AgYPo2 (R-3m)

AgYPo2 was modelled from LiYPo2 (R-3m; itself a constructed crystal) by replacing Li by Ag.

How was it computed?
We optimised the atoms and lattice with plane-wave PBEsol in VASP, keeping the symmetry. We then ran the hybrid HSE06 (VASP) on the result. For comparison we relaxed it with the machine-learned potential PET-MAD-S 1.6 and r2SCAN (VASP).

Computing times, on virtual CPUs of a shared Intel Xeon server
Method | k-points | One run
PBEsol (VASP) | 10×10×10 | 3.4 min on 1 CPU
r2SCAN (VASP) | 10×10×10 | 3.2 min on 4 CPUs
TM (VASP) | 10×10×10 | 2.9 min on 4 CPUs
HSE06 (VASP) | 10×10×10 | 89 min on 16 CPUs
r2SCANh (VASP) | 4×4×4 | 5.8 min on 16 CPUs
PET-MAD-S 1.6 | n/a | under 1 s on 1 CPU
One run is the wall time to compute the 4-atom cell from scratch, at fixed geometry with those k-points, plus any analysis of its bands, orbitals and charges, which differs between methods. HSE06 (VASP) takes its exact exchange from every second k-point along each axis. Semilocal runs correct the energies, forces and stresses of r2SCANh (VASP) for a coarse k-mesh, and a single run's time leaves them out.

Spin-orbit coupling splits the 6p bands of Po by 2 eV or more, so the gaps, masses and densities of states of a method without it are rough.

Where are the atoms?
The crystal is trigonal, R-3m (No. 166, hexagonal axes), with a = 4.433 Å, c = 21.097 Å. Its sites are Ag 3a (0, 0, 0); Y 3b (0, 0, 1/2); Po 6c (0, 0, 0.2543). Y has 6 Po at 3.16 Å; Ag has 6 Po at 3.05 Å.

What does the calculation predict?
Property | Method and value
Band gap (eV) | PBEsol gives 0.41, HSE06 gives 1.16, r2SCAN gives 0.95
Formation energy (eV/atom) | PBEsol gives −0.577, PET-MAD-S 1.6 gives −0.712
Volume per atom (Å³) | PBEsol gives 29.92, PET-MAD-S 1.6 gives 31.59, r2SCAN gives 31.52
Bulk modulus (GPa) | PBEsol gives 53
Shear modulus (GPa) | PBEsol gives 17
Debye temperature from elasticity (K) | PBEsol gives 151
Highest TO phonon at Γ (cm⁻¹) | PBEsol gives 146, PET-MAD-S 1.6 gives 140

In PBEsol the gap is indirect; the valence edge is mainly Po p and Ag d; the conduction edge is mainly Y d.

What is known of its stability?
At 0 K, PBEsol finds no imaginary vibration at the zone centre, though PET-MAD-S 1.6 finds it unstable against strain.